Trigonal Ti10Ga6N from first principles

The starting structure is a guess, made by putting other elements into another crystal's structure, and relaxing or resizing it with learned potentials.

Our DFT code relaxed the cell in r2SCAN, with our DFT code's soft PAW datasets, plane waves to 500 eV, Gaussian smearing of 0.1 eV. A copy was also relaxed with PBEsol (our DFT code), the machine-learned potential PET-OMAD-S and the hybrid HSE06 (our DFT code).

Computing times, on virtual CPUs of a shared AMD EPYC server
Method | k-points | One run
r2SCAN (our DFT code) | 5×5×6 | 72 s on 1 CPU
r2SCAN (VASP) | 5×5×6 | not given
PBEsol (our DFT code) | 5×5×6 | 38 s on 1 CPU
r2SCAN+SOC (our DFT code) | 5×5×6 | 59 s on 4 CPUs
HSE06 (our DFT code) | 5×5×6 | 59 s on 8 CPUs
PET-OMAD-S | n/a | under 1 s on 1 CPU
One run is the wall time to compute the 17-atom cell from scratch, at fixed geometry with those k-points, plus any analysis of its bands, orbitals and charges, which differs between methods.

HSE06 tends to make a metal's bands too wide and its moments too large, so a GGA is often nearer to measurement. The density of states is a broadened average over interpolated bands, and can be 20% or more from the value at the Fermi level itself.

data_Ti10Ga6N
_symmetry_space_group_name_H-M 'P-31m'
_symmetry_Int_Tables_number 162
_cell_length_a 7.563
_cell_length_b 7.563
_cell_length_c 5.259
_cell_angle_alpha 90
_cell_angle_beta 90
_cell_angle_gamma 120
loop_
_atom_site_label
_atom_site_fract_x
_atom_site_fract_y
_atom_site_fract_z
N1 0 0 0
Ti1 0.3333 0.6667 0
Ti2 0.3333 0.6667 0.5
Ti3 0 0.2297 0.2376
Ga1 0 0.6005 0.2557

At 0 K, PBEsol finds no imaginary vibration at the zone centre.

Formation energy (eV/atom): r2SCAN gives −0.708, PBEsol gives −0.694, PET-OMAD-S gives −0.703, HSE06 gives −0.671
Bulk modulus (GPa): PBEsol gives 135, PET-OMAD-S gives 122
Density of states within 0.4 eV of E_F (states/eV per atom): r2SCAN gives 0.84, PBEsol gives 0.92, HSE06 gives 0.62
Shear modulus (GPa): PBEsol gives 73, PET-OMAD-S gives 75